Relaxed structures from a DFT study of a free-standing 1.84 nm thick (110) film of CuAl2 (I4/mcm); 17 atomic layers, both faces Al-terminated and cut 1.35 Å above the next Al layer

They can include metastable forms, forms that only their symmetry keeps from distorting, and reference structures, such as a clean host or a free molecule. Many lattices were held, and may come from another functional.

A film (18 Al and 8 Cu atoms), relaxed in PBEsol:
26
Lattice="4.7938 0 0 2.3969 4.2391 0 0 0 32" pbc="T T F"
Al 4.794 0.75 7.522
Al 4.794 3.489 7.522
Al 2.397 2.12 8.753
Cu 1.198 0 9.671
Cu 3.595 0 9.671
Al 4.794 2.12 10.38
Al 2.397 0.774 11.774
Al 2.397 3.465 11.774
Al 4.794 2.12 13.096
Cu 1.198 0 13.886
Cu 3.595 0 13.886
Al 2.397 2.12 14.656
Al 4.794 0.774 16
Al 4.794 3.466 16
Al 2.397 2.12 17.344
Cu 1.198 0 18.114
Cu 3.595 0 18.114
Al 4.794 2.12 18.904
Al 2.397 0.774 20.226
Al 2.397 3.465 20.226
Al 4.794 2.12 21.62
Cu 1.198 0 22.329
Cu 3.595 0 22.329
Al 2.397 2.12 23.247
Al 4.794 0.75 24.478
Al 4.794 3.489 24.478

A film (18 Al and 8 Cu atoms), relaxed in r2SCAN:
26
Lattice="4.7938 0 0 2.3969 4.2391 0 0 0 32" pbc="T T F"
Al 4.794 0.754 7.526
Al 4.794 3.485 7.526
Al 2.397 2.12 8.756
Cu 1.198 0 9.667
Cu 3.595 0 9.667
Al 4.794 2.12 10.368
Al 2.397 0.773 11.775
Al 2.397 3.466 11.775
Al 4.794 2.12 13.105
Cu 1.198 0 13.884
Cu 3.595 0 13.884
Al 2.397 2.12 14.647
Al 4.794 0.773 16
Al 4.794 3.467 16
Al 2.397 2.12 17.353
Cu 1.198 0 18.116
Cu 3.595 0 18.116
Al 4.794 2.12 18.895
Al 2.397 0.773 20.225
Al 2.397 3.466 20.225
Al 4.794 2.12 21.632
Cu 1.198 0 22.333
Cu 3.595 0 22.333
Al 2.397 2.12 23.244
Al 4.794 0.754 24.474
Al 4.794 3.485 24.474
